Relaxed structures: Fd-3m C(110) on P3121 GeO2(01-11)

4 cells of C(110) on 1 of GeO2(01-11), with [1-10] along [2-1-10]; the film is strained by −0.5% and −2.1% in the plane and +0.2% along its normal. The learned potential PET-MAD placed the film on the substrate, for up to three pairs of terminations. DFT then relaxed up to 6 Å on each side of the interface, with the rest of the substrate held and the rest of the film rigid, and the same atoms of each slab alone.

The interface (C88Ge18H8O36), relaxed in r2SCAN+rVV10:
150
Lattice="4.9275 0 0 2.4637 7.081 0 0 0 48" pbc="T T F"
O 1.922 3.822 6.578
Ge 1.347 3.501 8.094
O 4.547 3.68 8.449
O 1.713 1.775 8.637
O 2.029 4.395 9.511
Ge 3.739 4.542 9.691
Ge 1.084 0.762 9.813
O 4.21 6.26 9.822
O 4.343 1.021 10.228
O 4.205 3.881 11.275
Ge 3.634 0.478 11.715
O 1.928 1.11 11.681
O 6.314 5.869 11.854
Ge 5.172 4.695 12.453
O 4.369 1.251 13.089
Ge 1.1 1.782 13.197
O 1.296 3.524 13.206
O 4.19 5.61 13.569
O 1.726 1.236 14.731
O 3.76 3.322 15.094
Ge 3.564 5.064 15.103
O 6.833 5.595 15.21
Ge 2.727 2.137 15.852
O 4.369 5.761 16.495
O 3.76 0.952 16.611
Ge 6.027 6.292 16.602
O 1.726 3.039 16.974
O 6.654 5.745 18.136
O 1.296 0.75 18.499
Ge 1.1 2.492 18.508
O 4.369 3.023 18.615
Ge 2.727 6.647 19.258
O 1.905 3.189 19.9
Ge 3.564 3.72 20.008
O 3.76 5.462 20.016
O 4.19 0.467 20.379
O 4.19 3.173 21.542
O 6.223 5.26 21.904
Ge 6.027 7.001 21.913
O 1.905 0.451 22.021
Ge 5.112 4.136 22.673
O 4.403 0.665 23.257
Ge 1.137 1.157 23.459
O 1.224 2.941 23.457
O 3.79 4.942 23.478
O 6.244 5.271 24.687
Ge 2.833 4.311 24.808
O 1.737 0.648 25.029
O 3.377 2.685 25.105
O 3.667 5.183 26.117
Ge 5.381 5.335 26.23
Ge 2.649 1.544 26.31
O 4.173 0.62 26.688
O 1.545 4.003 26.742
C 6.612 7.047 27.921
C 2.838 2.611 28.031
C 1.607 3.467 28.031
C 5.375 6.202 27.987
C 4.16 7.061 27.952
C 4.107 3.363 28.102
C 2.951 6.326 28.105
C 5.289 2.677 28.155
C 1.639 0.844 29.24
C 4.103 0.85 29.238
C 2.86 1.716 29.236
C 5.332 1.682 29.228
C 1.658 4.418 29.212
C 4.121 4.427 29.174
C 2.897 5.287 29.173
C 5.361 5.285 29.203
C 2.878 2.623 30.49
C 5.341 2.626 30.491
C 1.652 3.514 30.482
C 4.113 3.51 30.48
C 2.881 6.17 30.492
C 5.34 6.154 30.484
C 4.111 7.04 30.491
C 6.568 7.039 30.484
C 1.646 0.852 31.744
C 4.11 0.852 31.744
C 2.878 1.738 31.744
C 5.342 1.738 31.744
C 1.646 4.392 31.744
C 4.11 4.392 31.744
C 2.878 5.279 31.744
C 5.342 5.279 31.744
C 2.878 2.622 33.005
C 5.342 2.622 33.005
C 1.646 3.508 33.005
C 4.11 3.508 33.005
C 2.878 6.163 33.005
C 5.342 6.163 33.005
C 4.11 7.049 33.005
C 6.574 7.049 33.005
C 1.646 0.852 34.266
C 4.11 0.852 34.266
C 2.878 1.738 34.266
C 5.342 1.738 34.266
C 1.646 4.392 34.266
C 4.11 4.392 34.266
C 2.878 5.279 34.266
C 5.342 5.279 34.266
C 2.878 2.622 35.526
C 5.342 2.622 35.526
C 1.646 3.508 35.527
C 4.11 3.508 35.527
C 2.878 6.163 35.526
C 5.342 6.163 35.526
C 4.11 7.049 35.527
C 6.574 7.049 35.527
C 1.646 0.852 36.787
C 4.11 0.852 36.787
C 2.878 1.738 36.787
C 5.342 1.738 36.787
C 1.646 4.392 36.787
C 4.11 4.392 36.787
C 2.878 5.279 36.787
C 5.342 5.279 36.787
C 2.878 2.622 38.043
C 5.342 2.622 38.043
C 1.646 3.509 38.043
C 4.11 3.509 38.043
C 2.878 6.163 38.043
C 5.342 6.163 38.043
C 4.11 7.05 38.043
C 6.574 7.05 38.043
C 1.646 0.855 39.3
C 4.11 0.855 39.3
C 2.878 1.736 39.3
C 5.342 1.736 39.3
C 1.646 4.395 39.3
C 4.11 4.395 39.3
C 2.878 5.276 39.3
C 5.342 5.276 39.3
C 2.878 2.638 40.532
C 5.342 2.638 40.532
C 1.646 3.493 40.531
C 4.11 3.493 40.531
C 2.878 6.178 40.532
C 5.342 6.178 40.532
C 4.11 7.034 40.531
C 6.574 7.034 40.531
H 1.648 0.553 41.441
H 4.112 0.553 41.441
H 2.88 2.037 41.441
H 5.343 2.037 41.441
H 1.648 4.094 41.441
H 4.112 4.094 41.441
H 2.88 5.578 41.441
H 5.343 5.578 41.441

The strained slab of Fd-3m C(110) alone (C88H8), relaxed in r2SCAN+rVV10:
96
Lattice="4.9275 0 0 2.4637 7.081 0 0 0 26.88" pbc="T T F"
C 2.687 2.591 6.787
C 5.15 2.585 6.788
C 1.454 3.275 6.786
C 3.921 3.276 6.788
C 2.688 6.126 6.786
C 5.153 6.129 6.786
C 3.92 6.814 6.785
C 6.385 6.817 6.787
C 1.461 0.749 7.852
C 3.92 0.753 7.853
C 2.688 1.573 7.852
C 5.156 1.568 7.854
C 3.92 4.293 7.855
C 6.383 4.291 7.852
C 2.687 5.111 7.854
C 5.152 5.112 7.851
C 2.687 2.489 9.146
C 5.151 2.49 9.146
C 1.455 3.371 9.144
C 3.918 3.37 9.145
C 2.692 6.029 9.146
C 5.157 6.029 9.145
C 3.924 6.91 9.144
C 6.388 6.911 9.143
C 1.458 0.715 10.4
C 3.921 0.715 10.4
C 2.689 1.601 10.4
C 5.153 1.601 10.4
C 3.922 4.256 10.4
C 6.385 4.256 10.4
C 2.689 5.142 10.4
C 5.153 5.142 10.4
C 2.69 2.485 11.661
C 5.153 2.485 11.661
C 1.458 3.371 11.661
C 3.921 3.371 11.661
C 2.69 6.026 11.661
C 5.153 6.026 11.661
C 3.921 6.912 11.661
C 6.385 6.912 11.661
C 1.458 0.715 12.922
C 3.921 0.715 12.922
C 2.689 1.601 12.922
C 5.153 1.601 12.922
C 3.922 4.256 12.922
C 6.385 4.256 12.922
C 2.689 5.142 12.922
C 5.153 5.142 12.922
C 2.69 2.485 14.182
C 5.153 2.485 14.182
C 1.458 3.371 14.183
C 3.921 3.371 14.183
C 2.69 6.026 14.182
C 5.153 6.026 14.182
C 3.921 6.912 14.183
C 6.385 6.912 14.183
C 1.458 0.715 15.443
C 3.921 0.715 15.443
C 2.689 1.601 15.443
C 5.153 1.601 15.443
C 3.922 4.256 15.443
C 6.385 4.256 15.443
C 2.689 5.142 15.443
C 5.153 5.142 15.443
C 2.689 2.485 16.699
C 5.153 2.485 16.699
C 1.458 3.372 16.699
C 3.921 3.372 16.699
C 2.689 6.026 16.699
C 5.153 6.026 16.699
C 3.921 6.913 16.699
C 6.385 6.913 16.699
C 1.458 0.718 17.956
C 3.922 0.718 17.956
C 2.69 1.599 17.956
C 5.153 1.599 17.956
C 3.922 4.258 17.956
C 6.385 4.258 17.956
C 2.69 5.139 17.956
C 5.153 5.139 17.956
C 2.69 2.501 19.188
C 5.153 2.501 19.188
C 1.458 3.356 19.187
C 3.921 3.356 19.187
C 2.69 6.042 19.188
C 5.153 6.042 19.188
C 3.921 6.897 19.187
C 6.385 6.897 19.187
H 1.459 0.417 20.098
H 3.923 0.417 20.098
H 2.691 1.9 20.098
H 5.155 1.9 20.098
H 1.459 3.957 20.098
H 3.923 3.957 20.098
H 2.691 5.441 20.098
H 5.155 5.441 20.098
